Relaxed crystal structures

Mn4Al5 (C2/m), relaxed in r2SCAN:
{"group": "C2/m", "cell": {"a": 8.304, "b": 3.845, "c": 8.137, "beta": 103.99}, "sites": [["Mn", "4i", 0.0039, 0, 0.3296], ["Mn", "4i", 0.3306, 0, 0.1117], ["Al", "2a", 0, 0, 0], ["Al", "4i", 0.3327, 0, 0.7844], ["Al", "4i", 0.3377, 0, 0.4397]]}

Mn4Al5 (P-3m1), no spin, relaxed in r2SCAN:
{"group": "P-3m1", "cell": {"a": 4.132, "c": 7.526}, "sites": [["Mn", "2c", 0, 0, 0.3522], ["Mn", "2d", "1/3", "2/3", 0.1036], ["Al", "1a", 0, 0, 0], ["Al", "2d", "1/3", "2/3", 0.4245], ["Al", "2d", "1/3", "2/3", 0.7832]]}

MnSn (P4/nmm), relaxed in r2SCAN:
{"group": "P4/nmm", "origin": 2, "cell": {"a": 3.781, "c": 5.503}, "sites": [["Mn", "2c", 0.25, 0.25, 0.1381], ["Sn", "2c", 0.25, 0.25, 0.6561]]}
